Relaxed structures: Fm-3m Au(111) on I4/mmm Bi2O2Te(103)

9 cells of Au(111) on 2 of Bi2O2Te(103), with [1-32] along [010]; the film is strained by +4.5% and +0.8% in the plane and −3.4% along its normal. The learned potential PET-MAD placed the film on the substrate, for up to three pairs of terminations. DFT then relaxed up to 6 Å on each side of the interface, with the rest of the substrate held and the rest of the film rigid, and the same atoms of each slab alone.

The interface (Au45Bi32O32Te16), relaxed in r2SCAN+rVV10:
125
Lattice="-7.9593 0 0 -1.9898 -8.714 0 0 0 46.08" pbc="T T F"
O -7.971 -2.108 6.607
O -3.992 -2.108 6.607
Bi -7.969 -4.294 7.124
Bi -3.989 -4.294 7.124
Te -5.976 -6.988 7.228
Te -1.997 -6.988 7.228
Bi -6.002 -1.264 7.381
Bi -2.023 -1.264 7.381
O -5.979 -3.429 7.91
O -1.999 -3.429 7.91
O -7.963 -4.678 9.323
O -3.983 -4.678 9.323
Bi -7.957 -6.981 9.768
Bi -3.977 -6.981 9.768
Te -7.951 -1.047 10.009
Te -3.972 -1.047 10.009
Bi -5.972 -3.879 10.262
Bi -1.993 -3.879 10.262
O -5.968 -6.049 10.771
O -1.988 -6.049 10.771
O -7.959 -7.472 12.192
O -3.98 -7.472 12.192
Bi -5.97 -1.016 12.799
Bi -1.99 -1.016 12.799
Te -7.959 -3.796 12.916
Te -3.98 -3.796 12.916
Bi -5.97 -6.577 13.033
Bi -1.99 -6.577 13.033
O -7.959 -0.121 13.641
O -3.98 -0.121 13.641
O -5.97 -1.484 15.091
O -1.99 -1.484 15.091
Bi -5.97 -3.743 15.698
Bi -1.99 -3.743 15.698
Te -7.959 -6.523 15.816
Te -3.98 -6.523 15.816
Bi -7.959 -0.589 15.933
Bi -3.98 -0.589 15.933
O -7.959 -2.847 16.54
O -3.98 -2.847 16.54
O -5.97 -4.21 17.99
O -1.99 -4.21 17.99
Bi -5.97 -6.469 18.598
Bi -1.99 -6.469 18.598
Te -5.97 -0.535 18.715
Te -1.99 -0.535 18.715
Bi -7.959 -3.315 18.832
Bi -3.98 -3.315 18.832
O -7.959 -5.574 19.439
O -3.98 -5.574 19.439
O -5.97 -6.937 20.889
O -1.99 -6.937 20.889
Bi -7.959 -0.481 21.497
Bi -3.98 -0.481 21.497
Te -5.969 -3.261 21.614
Te -1.99 -3.261 21.614
Bi -7.959 -6.042 21.731
Bi -3.98 -6.042 21.731
O -7.959 -8.3 22.339
O -3.98 -8.3 22.339
O -7.968 -0.894 23.791
O -3.985 -0.909 23.803
Bi -3.987 -3.15 24.434
Bi -7.986 -3.148 24.39
Te -1.976 -6.023 24.472
Bi -7.965 -8.699 24.592
Bi -3.969 -8.702 24.604
Te -5.973 -6.022 24.563
O -5.986 -2.261 25.162
O -1.997 -2.268 25.154
O -7.974 -3.547 26.635
O -4.019 -3.468 26.672
Bi -7.999 -5.791 27.303
Te -2.02 -8.608 27.466
Bi -4.04 -5.874 27.524
Bi -5.983 -2.675 27.465
Bi -1.997 -2.718 27.517
Te -5.98 -8.584 27.824
O -2.014 -4.904 27.778
O -6.031 -4.846 27.929
Au -7.257 -7.622 30.139
Au -2.085 -8.62 30.171
Au -1.275 -5.569 30.25
Au -2.929 -0.807 30.229
Au -4.111 -6.496 30.278
Au -6.482 -4.678 30.307
Au -3.56 -3.67 30.278
Au -0.706 -2.747 30.275
Au -5.796 -1.847 30.338
Au -3.709 -8.237 32.525
Au -8.797 -7.298 32.498
Au -5.914 -6.359 32.527
Au -2.996 -5.331 32.594
Au -8.105 -4.379 32.598
Au -5.25 -3.447 32.595
Au -2.4 -2.387 32.564
Au -7.484 -1.431 32.569
Au -4.614 -0.475 32.555
Au -5.389 -7.965 34.843
Au -2.515 -6.997 34.843
Au -7.6 -6.029 34.843
Au -4.726 -5.061 34.843
Au -1.851 -4.093 34.843
Au -6.936 -3.124 34.843
Au -4.062 -2.156 34.843
Au -1.188 -1.188 34.843
Au -6.273 -0.22 34.843
Au -2.001 -8.621 37.127
Au -7.086 -7.653 37.127
Au -4.212 -6.684 37.127
Au -1.337 -5.716 37.127
Au -6.422 -4.748 37.127
Au -3.548 -3.78 37.127
Au -0.674 -2.812 37.127
Au -5.759 -1.843 37.127
Au -2.885 -0.875 37.127
Au -3.699 -8.312 39.459
Au -8.784 -7.344 39.459
Au -5.91 -6.376 39.459
Au -3.035 -5.407 39.459
Au -8.121 -4.439 39.459
Au -5.247 -3.471 39.459
Au -2.372 -2.503 39.459
Au -7.457 -1.534 39.459
Au -4.583 -0.566 39.459

The strained slab of Fm-3m Au(111) alone (Au45), relaxed in r2SCAN+rVV10:
45
Lattice="-7.9593 0 0 -1.9898 -8.714 0 0 0 22.4" pbc="T T F"
Au -2.018 -8.484 6.628
Au -7.101 -7.518 6.628
Au -4.229 -6.548 6.627
Au -1.358 -5.581 6.627
Au -6.442 -4.613 6.628
Au -3.568 -3.643 6.627
Au -0.694 -2.678 6.627
Au -5.778 -1.707 6.629
Au -2.9 -0.74 6.628
Au -3.724 -8.197 8.923
Au -8.809 -7.229 8.922
Au -5.935 -6.261 8.923
Au -3.062 -5.292 8.923
Au -8.148 -4.326 8.922
Au -5.273 -3.356 8.923
Au -2.4 -2.388 8.923
Au -7.486 -1.421 8.922
Au -4.61 -0.452 8.923
Au -5.432 -7.917 11.199
Au -2.558 -6.949 11.199
Au -7.643 -5.981 11.199
Au -4.769 -5.012 11.199
Au -1.894 -4.044 11.199
Au -6.98 -3.076 11.199
Au -4.105 -2.108 11.199
Au -1.231 -1.139 11.199
Au -6.316 -0.171 11.199
Au -2.044 -8.572 13.484
Au -7.129 -7.604 13.484
Au -4.255 -6.636 13.484
Au -1.381 -5.668 13.484
Au -6.466 -4.699 13.484
Au -3.591 -3.731 13.484
Au -0.717 -2.763 13.484
Au -5.802 -1.795 13.484
Au -2.928 -0.827 13.484
Au -3.742 -8.264 15.816
Au -8.827 -7.295 15.816
Au -5.953 -6.327 15.816
Au -3.079 -5.359 15.816
Au -8.164 -4.391 15.816
Au -5.29 -3.422 15.816
Au -2.416 -2.454 15.816
Au -7.501 -1.486 15.816
Au -4.626 -0.518 15.816
